Relaxed point defects in PrTeI (Pmmn)

Each is one defect in a periodic cell, named by the atoms that it adds and removes. Nearby atoms may have rearranged, and its site needn't be the most stable one. Unless it was free, the lattice is the bulk crystal's, which may come from another functional.

One interstitial C atom (CI16Pr16Te16, charge +4), loosely relaxed in HSE06:
49
Lattice="0 -12.6212 0 9.0717 -6.3106 -8.7512 9.0717 -6.3106 8.7512" pbc="T T T"
I 7.991 -17.22 -5.464
I 12.423 -17.194 -5.457
I 8.098 -11.047 -5.351
I 12.315 -10.946 -5.348
I 10.21 -7.608 -3.583
I 5.717 -14.278 -3.513
I 5.741 -7.529 -3.538
I 10.21 -14.351 -3.327
Pr 12.446 -20.853 -1.553
Pr 7.953 -8.227 -1.569
Pr 12.594 -14.24 -1.351
Pr 3.431 -14.058 -1.356
Pr 3.43 -7.769 -1.386
Pr 7.825 -14.228 -1.346
Te 16.929 -23.551 -1.051
Te 3.491 -10.92 -1.057
Te 16.924 -17.23 -1.049
Te 3.492 -4.604 -1.049
Te 8.106 -11.215 -0.849
Te 12.313 -11.224 -0.845
Te 8.364 -17.565 -0.685
Te 12.027 -17.572 -0.671
C 10.192 -16.74 -0.156
Te 14.542 -20.37 0.745
Te 10.186 -7.96 0.732
Te 5.856 -7.748 0.728
Te 1.141 -7.757 0.78
Te 1.139 -1.462 0.764
Te 10.2 -14.959 0.943
Te 14.769 -14.16 0.876
Te 5.651 -14.149 0.878
Pr 1.139 -4.618 1.047
Pr 1.14 -10.904 1.088
Pr 5.638 -10.959 1.236
Pr 14.775 -10.962 1.232
Pr 14.961 -17.276 1.354
Pr 5.458 -4.658 1.355
Pr 10.199 -10.837 1.496
Pr 10.216 -18.017 2.441
I 12.53 -11.063 3.439
I 7.861 -10.952 3.456
I 12.814 -17.09 3.64
I 7.628 -17.039 3.62
I 10.222 -7.469 5.043
I 10.195 -14.127 5.231
I 5.606 -13.912 5.219
I 5.629 -7.893 5.235
Pr 7.902 -14.089 7.38
Pr 7.918 -7.753 7.389

One interstitial C atom (CI16Pr16Te16, charge +3, atomic moments summing to 0.6 μB), loosely relaxed in HSE06:
49
Lattice="0 -12.6212 0 9.0717 -6.3106 -8.7512 9.0717 -6.3106 8.7512" pbc="T T T"
Pr 10.209 -17.285 -7.629
I 8.017 -11.056 -5.453
I 12.404 -10.967 -5.461
I 7.976 -17.277 -5.447
I 12.429 -17.289 -5.438
I 5.71 -14.311 -3.512
I 10.203 -7.783 -3.517
I 5.774 -7.541 -3.468
I 10.206 -14.317 -3.386
Pr 12.457 -20.657 -1.414
Pr 3.414 -14.113 -1.374
Pr 7.86 -14.133 -1.37
Pr 12.549 -14.133 -1.373
Pr 7.958 -8.039 -1.401
Pr 3.422 -7.838 -1.378
Te 16.972 -17.29 -1.096
Te 3.441 -4.661 -1.099
Te 16.949 -23.609 -1.033
Te 3.468 -10.977 -1.036
Te 12.309 -11.087 -0.85
Te 8.358 -17.379 -0.816
Te 12.059 -17.381 -0.81
Te 8.105 -11.093 -0.84
C 10.207 -16.781 0.037
Te 14.664 -20.446 0.82
Te 5.658 -14.162 0.838
Te 14.766 -14.177 0.828
Te 1.142 -7.815 0.791
Te 5.73 -7.82 0.812
Te 1.131 -1.521 0.765
Te 10.204 -14.814 0.89
Te 10.211 -7.719 0.864
Pr 1.138 -4.672 1.067
Pr 14.876 -17.317 1.214
Pr 5.641 -10.994 1.231
Pr 14.767 -11.001 1.221
Pr 5.545 -4.695 1.205
Pr 10.205 -10.651 1.476
Pr 10.2 -17.677 2.471
I 12.498 -11.21 3.416
I 7.889 -11.012 3.444
I 12.918 -17.153 3.649
I 7.486 -17.159 3.656
I 10.226 -7.433 5.075
I 10.193 -14.363 5.209
I 5.625 -7.964 5.235
I 5.596 -13.919 5.274
Pr 7.916 -14.159 7.392
Pr 7.929 -7.807 7.362

One interstitial C atom (CI16Pr16Te16, charge +2), loosely relaxed in HSE06:
49
Lattice="0 -12.6212 0 9.0717 -6.3106 -8.7512 9.0717 -6.3106 8.7512" pbc="T T T"
Pr 10.279 -10.724 -7.407
I 8.179 -17.194 -5.331
I 12.467 -11.261 -5.294
I 8.045 -11.225 -5.326
I 12.455 -17.743 -5.188
I 6.034 -7.946 -3.693
I 5.688 -14.152 -3.402
I 14.652 -20.625 -3.308
I 10.254 -14.267 -3.296
I 14.686 -14.265 -3.3
I 10.282 -8.133 -3.295
Pr 3.407 -7.277 -2.267
Pr 3.408 -14.023 -1.311
Te 3.444 -10.505 -1.29
Pr 8.017 -8.011 -1.266
Pr 7.94 -14.228 -1.224
Pr 12.47 -14.282 -1.095
Pr 12.472 -20.621 -1.033
Te 3.413 -4.453 -0.956
Te 17.084 -23.713 -0.8
Te 7.807 -17.463 -0.829
Te 12.465 -17.455 -0.827
Te 17.159 -17.473 -0.849
Te 7.848 -11.086 -0.781
Te 12.481 -11.132 -0.665
C 3.397 -9.188 0.508
Te 1.615 -7.768 0.473
Te 5.165 -7.789 0.507
Te 1.205 -1.377 0.948
Te 10.122 -14.286 1.031
Te 14.827 -14.292 1.018
Te 5.595 -14.006 0.962
Te 14.835 -20.612 1.06
Te 10.119 -7.982 1.066
Pr 10.155 -17.438 1.334
Pr 14.8 -17.447 1.307
Pr 1.38 -10.805 1.295
Pr 5.443 -10.829 1.347
Pr 14.858 -11.158 1.423
Pr 10.103 -11.142 1.412
Pr 5.598 -4.426 1.352
I 7.812 -17.613 3.429
I 12.491 -17.359 3.444
I 7.728 -10.913 3.449
I 12.454 -11.497 3.672
I 9.881 -14.351 5.071
I 10.21 -7.833 5.349
Pr 7.854 -14.33 7.464
Pr 7.94 -7.925 7.511

One interstitial C atom (CI16Pr16Te16, charge +1, atomic moments summing to 0.6 μB), loosely relaxed in HSE06:
49
Lattice="0 -12.6212 0 9.0717 -6.3106 -8.7512 9.0717 -6.3106 8.7512" pbc="T T T"
Pr 10.107 -10.847 -7.541
I 8.255 -17.196 -5.491
I 12.351 -11.098 -5.35
I 7.892 -10.971 -5.369
I 12.406 -17.749 -5.131
I 5.686 -14.064 -3.371
I 10.134 -8.022 -3.355
I 5.639 -7.729 -3.363
I 10.213 -14.167 -3.343
Pr 3.183 -7.742 -1.403
Pr 3.367 -14.284 -1.287
Te 3.926 -10.929 -1.302
Pr 7.916 -8.069 -1.269
Pr 12.425 -20.525 -1.192
Pr 7.955 -14.322 -1.23
Pr 12.478 -14.18 -1.177
Te 16.954 -17.241 -0.995
Te 3.399 -4.701 -0.98
Te 17.177 -23.553 -0.906
Te 7.795 -17.495 -0.873
Te 12.401 -17.357 -0.94
Te 12.54 -11.042 -0.884
Te 7.838 -11.169 -0.781
C 3.84 -9.739 0.476
Te 5.356 -8.215 0.904
Te 1.053 -7.665 0.911
Te 1.217 -1.412 0.93
Te 14.699 -20.459 0.992
Te 5.61 -14.311 0.974
Te 10.169 -14.256 1.004
Te 14.776 -14.132 0.995
Te 10.111 -7.951 0.977
Pr 1.592 -10.735 1.135
Pr 14.708 -17.289 1.221
Pr 10.146 -17.423 1.253
Pr 10.269 -11.11 1.283
Pr 14.908 -10.987 1.305
Pr 5.561 -4.705 1.331
Pr 5.67 -11.28 1.603
I 7.831 -17.559 3.396
I 12.433 -17.3 3.385
I 12.553 -11.018 3.409
I 8.039 -10.949 3.524
I 10.05 -14.277 5.255
I 10.221 -7.743 5.346
I 5.593 -14.275 5.369
I 5.651 -7.907 5.407
Pr 7.835 -14.114 7.517
Pr 7.953 -7.736 7.533

One interstitial C atom (CI16Pr16Te16, atomic moments summing to 1.2 μB), relaxed in HSE06:
49
Lattice="0 -12.6212 0 9.0717 -6.3106 -8.7512 9.0717 -6.3106 8.7512" pbc="T T T"
Pr 10.212 -17.407 -7.565
Pr 10.207 -11.063 -7.543
I 7.946 -17.404 -5.42
I 12.468 -17.407 -5.412
I 7.914 -11.045 -5.422
I 12.492 -11.045 -5.416
I 10.205 -14.031 -3.551
I 10.206 -7.97 -3.46
I 5.755 -14.197 -3.385
I 5.621 -7.999 -3.415
Pr 12.496 -20.554 -1.338
Pr 8.097 -14.259 -1.253
Pr 12.321 -14.27 -1.27
Pr 3.45 -14.237 -1.289
Pr 7.921 -7.929 -1.333
Te 7.792 -17.418 -1.155
Te 12.624 -17.424 -1.167
Pr 3.411 -7.921 -1.2
Te 16.993 -23.701 -0.996
Te 17.018 -17.388 -0.992
Te 3.436 -11.075 -0.988
Te 3.403 -4.763 -0.988
Te 8.043 -11.076 -0.892
Te 12.373 -11.084 -0.897
C 10.221 -14.855 -0.063
Pr 10.214 -17.184 0.84
Te 10.21 -7.72 0.849
Te 14.698 -20.553 0.937
Te 5.743 -14.228 0.903
Te 14.677 -14.233 0.879
Te 5.718 -7.925 0.941
Te 1.131 -1.614 0.881
Te 1.135 -7.927 0.981
Pr 14.72 -17.387 1.188
Pr 5.69 -11.091 1.216
Pr 14.735 -11.099 1.202
Pr 5.693 -4.763 1.196
Pr 10.212 -10.676 1.343
Te 10.052 -13.951 1.737
I 8.075 -17.303 3.178
I 12.339 -17.301 3.176
I 12.504 -11.063 3.41
I 7.916 -10.989 3.429
I 5.729 -14.312 5.33
I 10.22 -7.838 5.338
I 10.212 -14.207 5.401
I 5.592 -7.923 5.357
Pr 7.904 -7.927 7.447
Pr 7.935 -14.234 7.544

One interstitial C atom (CI16Pr16Te16, charge -1, atomic moments summing to 0.6 μB), relaxed in HSE06:
49
Lattice="0 -12.6212 0 9.0717 -6.3106 -8.7512 9.0717 -6.3106 8.7512" pbc="T T T"
Pr 10.212 -17.411 -7.576
Pr 10.197 -11.059 -7.544
I 7.942 -17.392 -5.43
I 12.485 -17.409 -5.439
I 7.914 -11.019 -5.419
I 12.491 -10.999 -5.431
I 10.231 -14.025 -3.661
I 10.209 -7.927 -3.453
I 5.731 -14.17 -3.421
I 5.628 -7.999 -3.422
Pr 12.467 -20.503 -1.284
Pr 8.184 -14.296 -1.313
Pr 3.462 -14.248 -1.311
Pr 7.938 -7.926 -1.3
Te 7.766 -17.441 -1.162
Pr 12.21 -14.234 -1.247
Pr 3.412 -7.927 -1.223
Te 12.62 -17.396 -1.134
Te 17.001 -23.695 -1.011
Te 17.012 -17.386 -0.992
Te 3.419 -11.085 -1.011
Te 8.023 -11.088 -0.952
Te 12.42 -11.042 -0.961
Te 3.378 -4.775 -1.001
C 10.179 -14.934 -0.216
Te 14.722 -20.545 0.943
Pr 10.177 -17.088 0.9
Te 5.76 -14.243 0.861
Te 14.668 -14.219 0.888
Te 5.692 -7.944 0.936
Te 10.196 -7.752 0.879
Te 1.129 -1.611 0.86
Te 1.132 -7.927 0.954
Pr 14.693 -17.369 1.194
Pr 5.703 -11.118 1.169
Pr 14.726 -11.092 1.177
Pr 5.695 -4.77 1.171
Pr 10.219 -10.784 1.268
Te 10.319 -14.026 1.658
I 7.996 -17.378 3.221
I 12.373 -17.441 3.22
I 7.913 -11.021 3.383
I 12.514 -11.012 3.395
I 5.704 -14.283 5.334
I 10.201 -7.889 5.338
I 10.203 -14.215 5.393
I 5.577 -7.927 5.35
Pr 7.861 -7.926 7.436
Pr 7.918 -14.223 7.528

One interstitial C atom (CI16Pr16Te16, charge -2), loosely relaxed in HSE06:
49
Lattice="0 -12.6212 0 9.0717 -6.3106 -8.7512 9.0717 -6.3106 8.7512" pbc="T T T"
Pr 10.21 -17.4 -7.579
Pr 10.207 -11.05 -7.538
I 7.959 -17.361 -5.422
I 12.463 -17.374 -5.427
I 7.934 -11.05 -5.411
I 12.491 -11.014 -5.426
I 10.233 -13.906 -3.55
I 5.633 -7.982 -3.407
I 10.216 -7.924 -3.406
I 14.644 -14.28 -3.327
I 5.759 -14.211 -3.341
Pr 3.476 -14.228 -1.291
Pr 12.472 -20.518 -1.228
Te 7.72 -17.443 -1.163
Pr 3.41 -7.907 -1.235
Pr 7.942 -7.893 -1.244
Te 12.7 -17.451 -1.145
Pr 8.233 -14.259 -1.137
Pr 12.194 -14.268 -1.11
Te 16.989 -23.687 -0.993
Te 17.031 -17.381 -0.986
Te 3.417 -11.062 -1.003
Te 7.924 -11.036 -1.001
Te 12.5 -11.042 -0.992
Te 3.376 -4.755 -1.001
C 10.206 -15.133 -0.297
Pr 10.201 -17.154 0.857
Te 5.688 -14.22 0.945
Te 10.2 -7.818 0.898
Te 1.135 -1.604 0.892
Te 14.753 -20.553 0.979
Te 14.732 -14.226 0.97
Te 1.141 -7.919 0.96
Te 5.655 -7.924 0.957
Pr 10.207 -10.919 1.141
Pr 14.706 -17.38 1.204
Pr 5.702 -11.096 1.195
Pr 14.712 -11.1 1.214
Pr 5.705 -4.751 1.175
Te 10.204 -14 1.529
I 8.003 -17.353 3.212
I 12.387 -17.399 3.225
I 7.937 -10.899 3.349
I 12.466 -10.91 3.364
I 5.71 -14.291 5.361
I 10.195 -14.171 5.386
I 10.194 -7.838 5.378
Pr 7.923 -14.219 7.537
Pr 7.856 -7.92 7.472
